Relaxed surfaces of HfNbB2 (Amm2)

Miller indices refer to the conventional cell with roughly a = 3.2 Å, b = 3.4 Å, c = 9.0 Å. A slab's termination, or an adsorbate's site, needn't be the most stable one. Unless it was free, the lattice is the bulk crystal's, which may come from another functional.

A (001) slab (4 B, 2 Hf and 2 Nb atoms), relaxed in r2SCAN with the first 4 atoms held:
8
Lattice="3.1718 0 0 0 3.3866 0 0 0 22.1177" pbc="T T F"
Hf 0 0 6.329
B 1.586 1.693 7.17
B 0 1.693 8.112
Nb 1.586 0 8.853
Hf 0 1.693 10.811
B 1.586 0 11.687
B 0 0 12.632
Nb 1.586 1.693 13.341

A (001) slab with O added as an adsorbate (16 B, 8 Hf, 8 Nb and 1 O atoms), relaxed in r2SCAN with the first 16 atoms held:
33
Lattice="0 6.7733 0 -6.3436 -3.3866 0 0 0 22.1177" pbc="T T F"
Nb -4.758 -1.693 6.323
Nb -4.758 1.693 6.323
Nb -1.586 1.693 6.323
Nb -1.586 5.08 6.323
B -3.172 0 7.026
B 0 0 7.026
B -3.172 3.387 7.026
B 0 3.387 7.026
B -4.758 0 7.982
B -1.586 0 7.982
B -4.758 3.387 7.982
B -1.586 3.387 7.982
Hf -3.172 -1.693 8.853
Hf -3.172 1.693 8.853
Hf 0 1.693 8.853
Hf 0 5.08 8.853
Nb -4.758 0 10.784
Nb -1.587 0 10.819
Nb -4.758 3.387 10.808
Nb -1.585 3.387 10.819
B -3.168 1.704 11.545
B -0.004 1.683 11.545
B -3.168 5.069 11.545
B -0.004 5.09 11.545
B -4.758 -1.657 12.441
B -4.758 1.656 12.441
B -1.586 1.693 12.524
B -1.586 5.08 12.524
Hf -6.32 0 13.303
Hf -3.196 0 13.302
Hf -6.227 3.386 13.457
Hf -3.29 3.386 13.457
O -4.758 3.379 14.815

A (001) slab with O added as an adsorbate (16 B, 8 Hf, 8 Nb and 1 O atoms), relaxed in r2SCAN with the first 16 atoms held:
33
Lattice="0 6.7733 0 -6.3436 -3.3866 0 0 0 22.1177" pbc="T T F"
Nb -4.758 -1.693 6.323
Nb -4.758 1.693 6.323
Nb -1.586 1.693 6.323
Nb -1.586 5.08 6.323
B -3.172 0 7.026
B 0 0 7.026
B -3.172 3.387 7.026
B 0 3.387 7.026
B -4.758 0 7.982
B -1.586 0 7.982
B -4.758 3.387 7.982
B -1.586 3.387 7.982
Hf -3.172 -1.693 8.853
Hf -3.172 1.693 8.853
Hf 0 1.693 8.853
Hf 0 5.08 8.853
Nb -4.758 0.025 10.812
Nb -1.586 0 10.803
Nb -4.758 3.361 10.812
Nb -1.586 3.387 10.803
B -0.01 1.693 11.534
B -3.161 5.08 11.534
B -3.163 1.693 11.573
B -0.008 5.08 11.573
B -4.758 -1.693 12.396
B -4.758 1.693 12.533
B -1.572 1.693 12.484
B -1.599 5.08 12.484
Hf -6.339 -3.364 13.33
Hf -6.339 -0.023 13.33
Hf -3.176 -0.023 13.33
Hf -3.176 3.41 13.33
O -4.758 -1.693 13.945
